Relaxed structures from a DFT study of a free-standing (011) film of 8 cation layers cut from polar orthorhombic (Pca21) HfO2; polar axis c, with 1 H2O taken up on each face and 1 × (H⁺ taken off on the positive face and H⁺ added on the negative face) per 37 Å² cell

They can include metastable forms, forms that only their symmetry keeps from distorting, and reference structures, such as a clean host or a free molecule. Many lattices were held, and may come from another functional. Learned potentials proposed many of the starting structures, and made any amorphous part.

A film (4 H, 16 Hf and 34 O atoms), relaxed in r2SCAN+rVV10:
54
Lattice="5.2247 0 0 0 7.1084 0 0 0 30.9" pbc="T T F"
H 4.756 7.096 6.996
O 5.15 6.676 7.76
O 4.018 1.731 9.5
Hf 0.116 0.148 9.608
O 1.332 1.813 9.586
O 3.524 4.385 10.031
O 0.87 5.254 10.003
Hf 0.012 3.374 10.093
Hf 2.749 1.66 11.128
O 3.921 6.917 11.146
Hf 2.44 5.345 11.352
O 1.311 0.154 11.498
O 4.45 2.664 11.832
O 1.638 3.361 11.777
O 3.863 5.105 12.994
Hf 5.021 7.024 13.049
O 3.226 0.946 13.338
O 1.26 5.426 13.29
Hf 0.172 3.589 13.365
O 0.661 1.549 13.92
O 3.965 3.335 14.839
Hf 2.792 5.215 14.852
Hf 2.439 1.716 15.01
O 1.39 3.633 15.113
O 4.558 6.351 15.081
O 1.944 6.858 15.682
O 3.837 1.547 16.602
Hf 5.036 3.389 16.712
Hf 0.155 7.08 16.781
O 1.22 1.829 16.894
O 3.286 4.577 16.881
O 0.656 5.093 17.407
Hf 2.766 1.624 18.447
O 3.973 6.871 18.355
Hf 2.406 5.271 18.537
O 1.364 0.036 18.676
O 4.532 2.786 18.703
O 1.913 3.305 19.202
O 3.834 5.098 20.112
Hf 5.033 6.938 20.184
O 3.3 1.006 20.433
Hf 0.138 3.438 20.485
O 1.181 5.337 20.461
O 0.675 1.47 20.985
Hf 2.735 5.034 21.838
O 3.896 3.304 21.918
Hf 2.485 1.743 22.112
O 1.444 3.517 22.274
O 4.458 6.293 22.26
O 1.895 6.754 22.734
H 0.93 6.594 22.778
H 4.244 7.006 22.925
O 3.635 1.271 23.718
H 4.298 1.944 23.904

A film (4 H, 16 Hf and 34 O atoms), relaxed in r2SCAN+rVV10:
54
Lattice="5.2247 0 0 0 7.1084 0 0 0 30.8" pbc="T T F"
H 0.333 6.138 7.008
O 5.22 6.771 7.639
O 4.04 1.731 9.411
Hf 0.146 0.152 9.502
O 1.359 1.819 9.49
O 3.547 4.384 9.923
O 0.894 5.241 9.886
Hf 0.032 3.363 10.005
Hf 2.768 1.652 11.029
O 3.934 6.908 11.041
Hf 2.458 5.337 11.243
O 1.315 0.144 11.379
O 4.459 2.662 11.741
O 1.653 3.357 11.679
O 3.878 5.099 12.89
Hf 5.032 7.017 12.942
O 3.235 0.934 13.233
O 1.276 5.425 13.187
Hf 0.188 3.588 13.267
O 0.673 1.542 13.815
O 3.977 3.329 14.735
Hf 2.805 5.211 14.747
Hf 2.451 1.709 14.906
O 1.403 3.628 15.012
O 4.57 6.345 14.977
O 1.956 6.852 15.58
O 3.848 1.542 16.498
Hf 5.047 3.383 16.61
Hf 0.166 7.074 16.677
O 1.231 1.823 16.789
O 3.298 4.572 16.777
O 0.667 5.087 17.303
Hf 2.777 1.619 18.342
O 3.985 6.866 18.25
Hf 2.418 5.266 18.432
O 1.375 0.031 18.572
O 4.543 2.779 18.599
O 1.925 3.3 19.097
O 3.846 5.092 20.007
Hf 5.044 6.932 20.079
O 3.311 1 20.328
Hf 0.149 3.432 20.38
O 1.193 5.332 20.356
O 0.686 1.464 20.879
Hf 2.747 5.028 21.733
O 3.908 3.298 21.813
Hf 2.496 1.737 22.005
O 1.455 3.512 22.168
O 4.471 6.287 22.154
O 1.907 6.749 22.628
H 0.941 6.589 22.671
H 4.256 7 22.818
O 3.651 1.263 23.608
H 4.315 1.935 23.792

A film (4 H, 16 Hf and 34 O atoms), relaxed in r2SCAN+rVV10:
54
Lattice="5.2247 0 0 0 7.1084 0 0 0 31.5" pbc="T T F"
H 4.743 7.102 6.992
O 5.136 6.672 7.751
O 4.013 1.731 9.49
Hf 0.11 0.148 9.598
O 1.327 1.813 9.575
O 3.517 4.38 10.026
O 0.864 5.254 9.995
Hf 0.007 3.373 10.085
Hf 2.743 1.661 11.118
O 3.915 6.916 11.135
Hf 2.434 5.346 11.343
O 1.305 0.156 11.488
O 4.446 2.66 11.823
O 1.633 3.361 11.769
O 3.858 5.105 12.982
Hf 5.014 7.026 13.038
O 3.219 0.945 13.327
O 1.255 5.428 13.28
Hf 0.167 3.591 13.355
O 0.653 1.549 13.913
O 3.959 3.335 14.826
Hf 2.786 5.217 14.84
Hf 2.434 1.719 15
O 1.382 3.637 15.102
O 4.552 6.35 15.069
O 1.938 6.858 15.674
O 3.829 1.552 16.591
Hf 5.03 3.391 16.7
Hf 0.147 7.089 16.766
O 1.216 1.837 16.878
O 3.278 4.571 16.868
O 0.645 5.096 17.397
O 3.958 6.875 18.334
Hf 2.758 1.629 18.442
Hf 2.401 5.291 18.514
O 1.348 0.052 18.649
O 4.532 2.765 18.698
O 1.903 3.316 19.195
O 3.851 5.078 20.064
Hf 5.026 6.956 20.167
O 3.279 0.97 20.436
O 1.218 5.383 20.437
Hf 0.14 3.471 20.459
O 0.677 1.485 20.98
Hf 2.753 5.039 21.805
O 3.88 3.284 21.911
Hf 2.44 1.783 22.106
O 1.424 3.564 22.215
O 4.477 6.272 22.18
H 0.022 6.351 22.769
O 1.882 6.679 22.823
H 2.274 6.927 23.681
O 2.917 1.511 24.038
H 3.535 2.072 24.508
